Relaxed structures from a DFT study of AlMeCl2 adsorbed on β-Si3N4(0001) with 6.0 NH2 and 6.0 NH per nm²

They can include metastable forms and reference structures, such as a clean host or a free molecule. Learned potentials proposed many of the starting structures, and made any amorphous part.

A slab (AlCCl2H48N69Si45), relaxed in r2SCAN+rVV10 with the first 60 atoms held:
166
Lattice="13.1581 0 0 -6.5791 11.3953 0 0 0 30" pbc="T T F"
H 10.907 0.976 5
H 6.859 1.361 5
H 1.971 1.461 5
H 4.328 4.775 5
H 0.28 5.159 5
H 8.55 5.26 5
H -2.251 8.573 5
H 6.859 8.957 5
H 1.971 9.058 5
H 4.546 1.866 5.36
H -0.657 2.727 5.36
H 9.268 3.005 5.359
H -2.033 5.664 5.36
H 5.922 6.525 5.36
H 2.689 6.803 5.359
H 4.546 9.463 5.36
H -0.657 10.323 5.36
H -3.89 10.602 5.359
N 8.772 0 6.197
Si 10.487 0.212 6.197
Si 7.731 1.379 6.197
Si 1.52 2.207 6.197
N -0.203 2.392 6.197
N 4.609 2.426 6.197
N 8.752 2.779 6.197
N 2.193 3.798 6.197
Si 3.908 4.011 6.197
Si 1.152 5.177 6.197
Si 8.099 6.006 6.197
N -1.97 6.225 6.197
N 6.376 6.191 6.197
N 2.173 6.577 6.197
N -4.386 7.597 6.197
Si -2.672 7.809 6.197
Si 7.731 8.975 6.197
Si 1.52 9.804 6.197
N -0.203 9.989 6.197
N 4.609 10.023 6.197
N -4.406 10.375 6.197
N 4.386 0 7.649
N 10.985 1.02 7.649
N 1.97 1.372 7.649
N 6.782 1.406 7.649
Si 5.059 1.591 7.649
Si -1.152 2.42 7.649
Si 9.251 3.586 7.649
N -2.193 3.799 7.649
N 4.406 4.818 7.649
N 0.203 5.205 7.649
N 8.549 5.171 7.649
Si -1.52 5.389 7.649
Si 5.427 6.218 7.649
Si 2.672 7.384 7.649
N 4.386 7.597 7.649
N -2.173 8.617 7.649
N 1.97 8.969 7.649
N 6.782 9.003 7.649
Si 5.059 9.188 7.649
Si -1.152 10.017 7.649
Si -3.908 11.183 7.649
Si 10.491 0.199 9.093
Si 7.734 1.384 9.102
Si 1.51 2.208 9.101
N -0.217 2.393 9.091
N 4.617 2.413 9.094
N 8.763 2.787 9.102
N 2.194 3.799 9.128
Si 3.915 3.999 9.103
Si 1.162 5.19 9.101
Si 8.085 6.008 9.105
N -1.963 6.213 9.093
N 6.359 6.19 9.097
N 2.182 6.593 9.097
N -4.388 7.598 9.128
Si -2.667 7.8 9.102
Si 7.736 8.987 9.105
Si 1.503 9.803 9.104
N -0.221 9.988 9.094
N 4.622 10.012 9.101
N -4.401 10.388 9.094
N 2.195 11.394 9.125
N 10.986 1.011 10.548
Si -1.162 2.42 10.542
N 1.947 1.372 10.554
N 6.791 1.395 10.551
Si 5.073 1.583 10.555
Si 9.244 3.605 10.557
N -2.192 3.805 10.646
N 4.407 4.805 10.556
N 0.217 5.214 10.553
N 8.539 5.183 10.563
Si -1.5 5.392 10.551
Si 5.411 6.209 10.558
Si 2.665 7.409 10.56
N -2.169 8.598 10.555
N 1.95 8.98 10.557
N 6.797 9.015 10.562
Si 5.081 9.188 10.567
Si -1.166 10.005 10.557
Si -3.915 11.194 10.557
N -2.199 11.393 10.647
N 4.386 7.605 10.658
N -0.157 2.44 11.937
N 4.559 2.455 11.931
N 8.735 2.726 11.934
N 6.415 6.206 11.942
N -2.009 6.256 11.936
N 2.167 6.528 11.936
N -0.166 10.009 11.938
N -4.412 10.322 11.94
Si 10.439 0.208 11.976
Si 7.7 1.363 12.031
Si 1.55 2.208 12.017
Si 3.897 4.029 12.022
Si 1.149 5.166 12.015
Si 8.108 6.016 12.023
Si -2.677 7.83 12.024
Si 7.722 8.957 12.034
Si 1.524 9.794 12.035
N 4.583 10.068 11.96
N 8.76 0.001 12.17
N 2.191 3.799 12.172
N -4.378 7.595 12.174
H 4.159 1.825 12.625
H -0.434 3.203 12.561
H -2.338 5.614 12.65
H 2.909 6.505 12.634
H 6.079 6.886 12.625
H -3.662 10.294 12.629
H -0.51 10.664 12.64
H 4.18 9.437 12.653
H 8.94 3.233 12.787
H 12.002 1.406 13.12
H 10.533 2.04 13.304
N 11.032 1.148 13.387
N 6.718 1.302 13.434
N 2.094 1.377 13.424
N 4.319 4.928 13.43
N 0.142 5.076 13.421
N -2.246 8.718 13.434
N 6.74 8.846 13.438
N 2.08 8.978 13.425
N 8.599 5.171 13.465
H 1.781 0.426 13.559
H 6.03 2.029 13.561
H 5.287 5.162 13.587
H -0.474 5.856 13.601
H 1.794 8.034 13.623
H -1.275 8.926 13.612
H 6.048 9.539 13.676
H 7.956 4.495 13.857
H 8.911 5.778 14.212
H 7.233 1.128 14.29
H 2.011 1.907 14.28
H 3.865 4.635 14.284
H 0.633 4.806 14.263
H -2.742 8.484 14.281
H 7.193 8.497 14.27
H 2.309 9.505 14.255
Al 10.999 0.852 15.312
H -0.418 2.708 15.581
Cl 4.344 10.126 15.664
H 0.328 1.128 15.857
Cl 9.142 1.821 15.855
C -0.573 1.723 16.035
H -0.65 1.875 17.114

A slab (AlCCl2H48N69Si45), relaxed in r2SCAN+rVV10 with the first 60 atoms held:
166
Lattice="13.1581 0 0 -6.5791 11.3953 0 0 0 30" pbc="T T F"
H 10.907 0.976 5
H 6.859 1.361 5
H 1.971 1.461 5
H 4.328 4.775 5
H 0.28 5.159 5
H 8.55 5.26 5
H -2.251 8.573 5
H 6.859 8.957 5
H 1.971 9.058 5
H 4.546 1.866 5.36
H -0.657 2.727 5.36
H 9.268 3.005 5.359
H -2.033 5.664 5.36
H 5.922 6.525 5.36
H 2.689 6.803 5.359
H 4.546 9.463 5.36
H -0.657 10.323 5.36
H -3.89 10.602 5.359
N 8.772 0 6.197
Si 10.487 0.212 6.197
Si 7.731 1.379 6.197
Si 1.52 2.207 6.197
N -0.203 2.392 6.197
N 4.609 2.426 6.197
N 8.752 2.779 6.197
N 2.193 3.798 6.197
Si 3.908 4.011 6.197
Si 1.152 5.177 6.197
Si 8.099 6.006 6.197
N -1.97 6.225 6.197
N 6.376 6.191 6.197
N 2.173 6.577 6.197
N -4.386 7.597 6.197
Si -2.672 7.809 6.197
Si 7.731 8.975 6.197
Si 1.52 9.804 6.197
N -0.203 9.989 6.197
N 4.609 10.023 6.197
N -4.406 10.375 6.197
N 4.386 0 7.649
N 10.985 1.02 7.649
N 1.97 1.372 7.649
N 6.782 1.406 7.649
Si 5.059 1.591 7.649
Si -1.152 2.42 7.649
Si 9.251 3.586 7.649
N -2.193 3.799 7.649
N 4.406 4.818 7.649
N 0.203 5.205 7.649
N 8.549 5.171 7.649
Si -1.52 5.389 7.649
Si 5.427 6.218 7.649
Si 2.672 7.384 7.649
N 4.386 7.597 7.649
N -2.173 8.617 7.649
N 1.97 8.969 7.649
N 6.782 9.003 7.649
Si 5.059 9.188 7.649
Si -1.152 10.017 7.649
Si -3.908 11.183 7.649
N 8.774 0.001 9.128
Si 10.493 0.201 9.103
Si 7.739 1.389 9.105
Si 1.506 2.211 9.092
N -0.219 2.389 9.1
N 4.611 2.413 9.101
N 8.761 2.793 9.097
N 2.191 3.799 9.126
Si 3.912 4.005 9.103
Si 1.159 5.192 9.103
Si 8.085 6.006 9.103
N -1.96 6.209 9.098
N 6.36 6.191 9.094
N 2.18 6.592 9.096
N -4.387 7.597 9.127
Si -2.665 7.794 9.102
Si 7.736 8.983 9.102
Si 1.509 9.805 9.102
N -0.216 9.988 9.093
N 4.617 10.012 9.093
N -4.399 10.387 9.09
N 1.963 1.375 10.546
Si -3.901 11.19 10.542
N 10.988 1.002 10.559
N 6.798 1.41 10.562
Si 5.078 1.584 10.556
Si -1.163 2.403 10.565
Si 9.248 3.606 10.558
N 4.395 4.817 10.551
N 0.221 5.215 10.56
N 8.538 5.179 10.556
Si -1.499 5.386 10.563
Si 5.416 6.211 10.556
Si 2.669 7.403 10.558
N 4.387 7.602 10.647
N -2.17 8.597 10.554
N 1.951 8.975 10.556
N 6.794 9.025 10.555
Si 5.073 9.189 10.557
Si -1.16 9.996 10.551
N -2.187 11.389 10.642
N -2.187 3.797 10.659
N 4.571 2.462 11.933
N 8.744 2.738 11.942
N 6.427 6.224 11.932
N -1.998 6.256 11.946
N 2.173 6.534 11.943
N -0.156 10.007 11.934
N 4.558 10.055 11.936
N -4.387 10.316 11.938
Si 10.469 0.229 12.025
Si 7.732 1.367 12.024
Si 1.543 2.251 11.972
N -0.149 2.401 11.956
Si 3.917 4.041 12.03
Si 1.147 5.174 12.028
Si 8.122 6.012 12.022
Si -2.675 7.821 12.025
Si 7.717 8.954 12.021
Si 1.538 9.8 12.024
N 2.207 3.808 12.164
N -4.381 7.603 12.168
N 2.185 11.392 12.174
H 9.499 2.693 12.627
H -0.482 3.088 12.634
H -2.405 5.627 12.638
H 2.922 6.495 12.635
H 6.088 6.891 12.626
H 4.155 9.42 12.625
H -3.591 10.183 12.568
H -0.56 10.59 12.659
H 4.916 2.029 12.783
H 1.791 0.3 13.123
N 10.88 1.143 13.421
N 2.033 1.274 13.392
H 3.057 1.265 13.357
N 4.352 4.923 13.432
N 0.166 5.067 13.439
N 8.694 5.198 13.43
N -2.256 8.741 13.419
N 6.722 8.903 13.424
N 2.096 8.985 13.434
N 6.757 1.374 13.467
H 6.044 9.646 13.521
H 11.844 1.362 13.615
H 8.404 4.246 13.593
H 5.322 5.174 13.556
H -0.499 5.805 13.619
H 1.798 8.037 13.608
H -1.285 8.886 13.647
H 6.513 2.274 13.86
H 7.112 0.789 14.211
H -2.815 8.6 14.249
H 10.389 0.898 14.269
H 3.948 4.564 14.29
H 0.665 4.806 14.28
H 8.67 5.744 14.279
H 7.245 8.808 14.287
H 2.138 9.53 14.283
H -0.495 2.858 15.191
Al 1.697 1.452 15.303
C -0.068 2.08 15.831
H 12.369 1.26 15.888
Cl 3.314 2.76 15.901
Cl -4.449 10.815 15.917
H 0.002 2.502 16.838

A slab (AlCCl2H48N69Si45), relaxed in r2SCAN+rVV10 with the first 60 atoms held:
166
Lattice="13.1581 0 0 -6.5791 11.3953 0 0 0 30" pbc="T T F"
H 10.907 0.976 5
H 6.859 1.361 5
H 1.971 1.461 5
H 4.328 4.775 5
H 0.28 5.159 5
H 8.55 5.26 5
H -2.251 8.573 5
H 6.859 8.957 5
H 1.971 9.058 5
H 4.546 1.866 5.36
H -0.657 2.727 5.36
H 9.268 3.005 5.359
H -2.033 5.664 5.36
H 5.922 6.525 5.36
H 2.689 6.803 5.359
H 4.546 9.463 5.36
H -0.657 10.323 5.36
H -3.89 10.602 5.359
N 8.772 0 6.197
Si 10.487 0.212 6.197
Si 7.731 1.379 6.197
Si 1.52 2.207 6.197
N -0.203 2.392 6.197
N 4.609 2.426 6.197
N 8.752 2.779 6.197
N 2.193 3.798 6.197
Si 3.908 4.011 6.197
Si 1.152 5.177 6.197
Si 8.099 6.006 6.197
N -1.97 6.225 6.197
N 6.376 6.191 6.197
N 2.173 6.577 6.197
N -4.386 7.597 6.197
Si -2.672 7.809 6.197
Si 7.731 8.975 6.197
Si 1.52 9.804 6.197
N -0.203 9.989 6.197
N 4.609 10.023 6.197
N -4.406 10.375 6.197
N 4.386 0 7.649
N 10.985 1.02 7.649
N 1.97 1.372 7.649
N 6.782 1.406 7.649
Si 5.059 1.591 7.649
Si -1.152 2.42 7.649
Si 9.251 3.586 7.649
N -2.193 3.799 7.649
N 4.406 4.818 7.649
N 0.203 5.205 7.649
N 8.549 5.171 7.649
Si -1.52 5.389 7.649
Si 5.427 6.218 7.649
Si 2.672 7.384 7.649
N 4.386 7.597 7.649
N -2.173 8.617 7.649
N 1.97 8.969 7.649
N 6.782 9.003 7.649
Si 5.059 9.188 7.649
Si -1.152 10.017 7.649
Si -3.908 11.183 7.649
N 8.77 0.001 9.128
Si 10.491 0.203 9.102
Si 7.737 1.39 9.103
Si 1.503 2.206 9.103
N -0.22 2.39 9.096
N 4.62 2.414 9.1
N 8.758 2.791 9.093
N 2.194 3.797 9.126
Si 3.911 3.997 9.092
Si 1.154 5.184 9.103
Si 8.089 6.006 9.102
N -1.963 6.212 9.094
N 6.362 6.191 9.09
N 2.184 6.585 9.101
N -4.386 7.597 9.126
Si -2.665 7.798 9.103
Si 7.74 8.988 9.102
Si 1.506 9.806 9.105
N -0.22 9.989 9.097
N 4.616 10.012 9.093
N -4.397 10.392 9.098
N 4.406 4.811 10.546
Si 5.418 6.22 10.542
N 10.989 1.001 10.556
N 1.952 1.382 10.56
N 6.796 1.418 10.559
Si 5.079 1.589 10.565
Si -1.167 2.408 10.558
Si 9.242 3.598 10.556
N 10.96 3.797 10.646
N 0.21 5.197 10.551
N 8.525 5.17 10.555
Si -1.508 5.383 10.556
Si 2.668 7.405 10.556
N 4.388 7.605 10.642
N -2.175 8.603 10.556
N 1.959 8.98 10.562
N 6.798 9.016 10.554
Si 5.081 9.191 10.552
Si -1.168 10.005 10.558
Si -3.916 11.202 10.563
N 4.384 0.006 10.659
N -0.167 2.414 11.943
N 8.75 2.719 11.936
N 6.418 6.236 11.938
N -2.025 6.253 11.932
N 2.161 6.526 11.933
N -0.164 10.002 11.942
N 4.57 10.056 11.934
N -4.419 10.335 11.946
Si 10.48 0.231 12.024
Si 7.725 1.356 12.025
Si 1.523 2.205 12.027
N 4.573 2.469 11.956
Si 3.858 4.01 11.972
Si 1.12 5.17 12.03
Si 8.124 6.005 12.021
Si -2.688 7.826 12.022
Si 7.722 8.966 12.025
Si 1.529 9.811 12.024
N 2.178 3.805 12.165
N 8.764 7.599 12.168
N 2.2 11.39 12.174
H 4.145 1.836 12.634
H 9.5 2.689 12.626
H -0.507 3.083 12.634
H -2.434 5.625 12.626
H 6.135 6.991 12.568
H -3.671 10.297 12.638
H -0.503 10.678 12.627
H 4.266 9.414 12.659
H 2.366 7.039 12.784
H 5.426 5.195 13.125
N 10.908 1.121 13.434
N 6.728 1.255 13.422
N 2.104 1.407 13.439
N 4.46 4.921 13.392
N 0.139 5.106 13.433
N 8.667 5.169 13.424
H 3.96 5.815 13.357
N -2.269 8.729 13.43
N 6.715 8.868 13.419
H 8.36 4.212 13.524
N 2.013 8.963 13.466
H 1.797 0.462 13.616
H 11.877 1.338 13.607
H 6.056 1.979 13.617
H -0.563 5.82 13.555
H -1.3 8.953 13.593
H 6.105 9.637 13.647
H 1.357 8.3 13.859
H 7.118 8.456 14.249
H 2.341 9.563 14.211
H 10.415 0.886 14.283
H 7.186 0.95 14.269
H 2.079 1.968 14.28
H 0.654 4.94 14.29
H 8.49 5.671 14.286
H -2.73 8.434 14.279
H 4.311 1.94 15.152
Al 4.464 4.536 15.302
C 4.764 2.682 15.816
H 5.829 2.452 15.897
Cl 2.535 5.319 15.895
Cl 6.03 5.897 15.925
H 4.334 2.52 16.809

A slab (AlCCl2H48N69Si45), relaxed in r2SCAN+rVV10 with the first 60 atoms held:
166
Lattice="13.1581 0 0 -6.5791 11.3953 0 0 0 30" pbc="T T F"
H 10.907 0.976 5
H 6.859 1.361 5
H 1.971 1.461 5
H 4.328 4.775 5
H 0.28 5.159 5
H 8.55 5.26 5
H -2.251 8.573 5
H 6.859 8.957 5
H 1.971 9.058 5
H 4.546 1.866 5.36
H -0.657 2.727 5.36
H 9.268 3.005 5.359
H -2.033 5.664 5.36
H 5.922 6.525 5.36
H 2.689 6.803 5.359
H 4.546 9.463 5.36
H -0.657 10.323 5.36
H -3.89 10.602 5.359
N 8.772 0 6.197
Si 10.487 0.212 6.197
Si 7.731 1.379 6.197
Si 1.52 2.207 6.197
N -0.203 2.392 6.197
N 4.609 2.426 6.197
N 8.752 2.779 6.197
N 2.193 3.798 6.197
Si 3.908 4.011 6.197
Si 1.152 5.177 6.197
Si 8.099 6.006 6.197
N -1.97 6.225 6.197
N 6.376 6.191 6.197
N 2.173 6.577 6.197
N -4.386 7.597 6.197
Si -2.672 7.809 6.197
Si 7.731 8.975 6.197
Si 1.52 9.804 6.197
N -0.203 9.989 6.197
N 4.609 10.023 6.197
N -4.406 10.375 6.197
N 4.386 0 7.649
N 10.985 1.02 7.649
N 1.97 1.372 7.649
N 6.782 1.406 7.649
Si 5.059 1.591 7.649
Si -1.152 2.42 7.649
Si 9.251 3.586 7.649
N -2.193 3.799 7.649
N 4.406 4.818 7.649
N 0.203 5.205 7.649
N 8.549 5.171 7.649
Si -1.52 5.389 7.649
Si 5.427 6.218 7.649
Si 2.672 7.384 7.649
N 4.386 7.597 7.649
N -2.173 8.617 7.649
N 1.97 8.969 7.649
N 6.782 9.003 7.649
Si 5.059 9.188 7.649
Si -1.152 10.017 7.649
Si -3.908 11.183 7.649
N 8.774 0.001 9.128
Si 10.494 0.202 9.103
Si 7.739 1.389 9.105
Si 1.506 2.211 9.092
N -0.219 2.389 9.1
N 4.611 2.413 9.101
N 8.761 2.793 9.097
N 2.191 3.799 9.126
Si 3.912 4.005 9.103
Si 1.159 5.192 9.103
Si 8.085 6.006 9.103
N -1.96 6.209 9.098
N 6.36 6.19 9.094
N 2.18 6.592 9.096
N -4.387 7.597 9.126
Si -2.665 7.794 9.102
Si 7.736 8.983 9.101
Si 1.509 9.805 9.102
N -0.216 9.988 9.093
N 4.617 10.012 9.093
N -4.399 10.387 9.09
N 1.963 1.375 10.545
Si -3.901 11.19 10.542
N 10.989 1.002 10.559
N 6.798 1.41 10.563
Si 5.079 1.584 10.556
Si -1.163 2.403 10.565
Si 9.249 3.606 10.558
N 4.395 4.816 10.551
N 0.221 5.215 10.56
N 8.538 5.179 10.556
Si -1.499 5.387 10.563
Si 5.416 6.211 10.556
Si 2.669 7.403 10.558
N 4.387 7.602 10.646
N -2.17 8.597 10.554
N 1.951 8.975 10.556
N 6.794 9.024 10.555
Si 5.074 9.189 10.556
Si -1.16 9.996 10.551
N -2.188 11.389 10.642
N -2.187 3.797 10.659
N 4.572 2.462 11.933
N 8.745 2.737 11.942
N 6.427 6.224 11.932
N -1.999 6.256 11.946
N 2.175 6.534 11.943
N -0.156 10.006 11.933
N 4.559 10.055 11.936
N -4.388 10.315 11.937
Si 10.47 0.229 12.026
Si 7.733 1.367 12.024
Si 1.544 2.251 11.972
N -0.148 2.402 11.956
Si 3.917 4.042 12.031
Si 1.148 5.175 12.027
Si 8.122 6.011 12.022
Si -2.676 7.821 12.025
Si 7.717 8.953 12.021
Si 1.539 9.8 12.024
N 2.207 3.808 12.166
N -4.381 7.602 12.168
N 2.185 11.392 12.175
H 9.499 2.693 12.627
H -0.482 3.088 12.634
H -2.406 5.627 12.638
H 2.923 6.495 12.634
H 6.088 6.892 12.625
H 4.157 9.42 12.625
H -3.592 10.182 12.568
H -0.56 10.588 12.659
H 4.911 2.028 12.784
H 1.784 0.299 13.123
N 10.882 1.141 13.424
N 2.034 1.271 13.39
H 3.058 1.254 13.35
N 4.353 4.923 13.433
N 0.166 5.073 13.438
N 8.693 5.197 13.43
N -2.257 8.742 13.419
N 6.722 8.901 13.424
N 2.096 8.985 13.434
N 6.757 1.373 13.467
H 6.046 9.646 13.523
H 11.845 1.361 13.619
H 8.403 4.245 13.593
H 5.322 5.175 13.554
H -0.499 5.811 13.614
H 1.798 8.037 13.607
H -1.286 8.885 13.647
H 6.507 2.272 13.859
H 7.114 0.79 14.212
H -2.816 8.6 14.249
H 10.389 0.896 14.271
H 3.954 4.558 14.29
H 0.665 4.815 14.28
H 8.669 5.743 14.279
H 7.245 8.805 14.286
H 2.138 9.529 14.283
H -0.457 2.902 15.149
Al 1.707 1.46 15.302
C -0.04 2.146 15.819
H -0.776 1.343 15.914
Cl 3.37 2.717 15.888
Cl -4.495 10.815 15.923
H 0.042 2.611 16.806

A slab (H45N69Si45), relaxed in r2SCAN+rVV10 with the first 60 atoms held:
159
Lattice="13.1581 0 0 -6.5791 11.3953 0 0 0 26" pbc="T T F"
H 10.907 0.976 5
H 6.859 1.361 5
H 1.971 1.461 5
H 4.328 4.775 5
H 0.28 5.159 5
H 8.55 5.26 5
H -2.251 8.573 5
H 6.859 8.957 5
H 1.971 9.058 5
H 4.546 1.866 5.36
H -0.657 2.727 5.36
H 9.268 3.005 5.359
H -2.033 5.664 5.36
H 5.922 6.525 5.36
H 2.689 6.803 5.359
H 4.546 9.463 5.36
H -0.657 10.323 5.36
H -3.89 10.602 5.359
N 8.772 0 6.197
Si 10.487 0.212 6.197
Si 7.731 1.379 6.197
Si 1.52 2.207 6.197
N -0.203 2.392 6.197
N 4.609 2.426 6.197
N 8.752 2.779 6.197
N 2.193 3.798 6.197
Si 3.908 4.011 6.197
Si 1.152 5.177 6.197
Si 8.099 6.006 6.197
N -1.97 6.225 6.197
N 6.376 6.191 6.197
N 2.173 6.577 6.197
N -4.386 7.597 6.197
Si -2.672 7.809 6.197
Si 7.731 8.975 6.197
Si 1.52 9.804 6.197
N -0.203 9.989 6.197
N 4.609 10.023 6.197
N -4.406 10.375 6.197
N 4.386 0 7.649
N 10.985 1.02 7.649
N 1.97 1.372 7.649
N 6.782 1.406 7.649
Si 5.059 1.591 7.649
Si -1.152 2.42 7.649
Si 9.251 3.586 7.649
N -2.193 3.799 7.649
N 4.406 4.818 7.649
N 0.203 5.205 7.649
N 8.549 5.171 7.649
Si -1.52 5.389 7.649
Si 5.427 6.218 7.649
Si 2.672 7.384 7.649
N 4.386 7.597 7.649
N -2.173 8.617 7.649
N 1.97 8.969 7.649
N 6.782 9.003 7.649
Si 5.059 9.188 7.649
Si -1.152 10.017 7.649
Si -3.908 11.183 7.649
N 8.772 0 9.131
Si 10.493 0.2 9.102
Si 7.738 1.39 9.102
Si 1.506 2.208 9.102
N -0.219 2.392 9.095
N 4.617 2.413 9.095
N 8.76 2.792 9.095
N 2.193 3.798 9.131
Si 3.914 3.999 9.102
Si 1.159 5.189 9.102
Si 8.085 6.006 9.102
N -1.962 6.212 9.095
N 6.36 6.19 9.095
N 2.181 6.59 9.095
N -4.386 7.597 9.131
Si -2.665 7.797 9.102
Si 7.738 8.987 9.102
Si 1.506 9.805 9.102
N -0.219 9.989 9.095
N 4.617 10.01 9.095
N -4.399 10.389 9.095
N 4.386 0 10.649
N 10.99 1.003 10.556
N 1.952 1.376 10.556
N 6.795 1.419 10.556
Si 5.075 1.587 10.557
Si -1.163 2.408 10.556
Si 9.246 3.602 10.557
N -2.193 3.799 10.649
N 4.411 4.801 10.556
N 0.216 5.218 10.556
N 8.531 5.175 10.556
Si -1.504 5.386 10.556
Si 5.416 6.207 10.557
Si 2.667 7.4 10.556
N 4.386 7.597 10.649
N -2.168 8.6 10.556
N 1.952 8.973 10.556
N 6.795 9.016 10.556
Si 5.075 9.184 10.556
Si -1.163 10.005 10.556
Si -3.912 11.199 10.556
N -0.158 2.42 11.938
N 4.562 2.453 11.938
N 8.754 2.725 11.939
N 6.422 6.218 11.938
N -2.016 6.251 11.938
N 2.174 6.523 11.938
N -0.157 10.017 11.938
N 4.562 10.049 11.939
N -4.405 10.322 11.938
Si 10.477 0.227 12.019
Si 7.724 1.363 12.019
Si 1.537 2.209 12.019
Si 3.897 4.025 12.019
Si 1.144 5.161 12.019
Si 8.117 6.007 12.019
Si -2.682 7.824 12.019
Si 7.723 8.959 12.019
Si 1.537 9.806 12.019
N 8.772 0 12.184
N 2.193 3.798 12.183
N -4.386 7.597 12.184
H 4.146 1.82 12.621
H 9.51 2.679 12.621
H -0.497 3.098 12.62
H -2.432 5.618 12.62
H 2.93 6.479 12.62
H 6.082 6.895 12.621
H 4.145 9.416 12.62
H -3.648 10.277 12.62
H -0.497 10.695 12.62
N 10.916 1.129 13.428
N 6.723 1.293 13.427
N 2.098 1.377 13.427
N 4.337 4.927 13.427
N 0.143 5.091 13.427
N 8.677 5.176 13.428
N -2.241 8.726 13.427
N 6.722 8.889 13.427
N 2.098 8.973 13.427
H 1.786 0.426 13.561
H 11.896 1.335 13.56
H 6.057 2.041 13.561
H 8.362 4.226 13.565
H 5.317 5.131 13.561
H -0.523 5.839 13.561
H 1.784 8.022 13.559
H -1.261 8.932 13.559
H 6.055 9.635 13.561
H 10.487 0.8 14.281
H 7.22 1.082 14.282
H 2.034 1.912 14.282
H 3.906 4.603 14.282
H 0.64 4.88 14.281
H 8.615 5.713 14.282
H -2.67 8.403 14.282
H 7.219 8.678 14.281
H 2.032 9.507 14.282

The free adsorbate (AlCCl2H3), relaxed in r2SCAN+rVV10:
7
AlCCl2H3
Al -0.797 -0.463 -0.248
C 0.821 0.456 0.239
H 0.788 0.75 1.291
H 0.936 1.375 -0.338
H 1.707 -0.161 0.091
Cl -0.835 -2.503 -0.688
Cl -2.622 0.546 -0.347
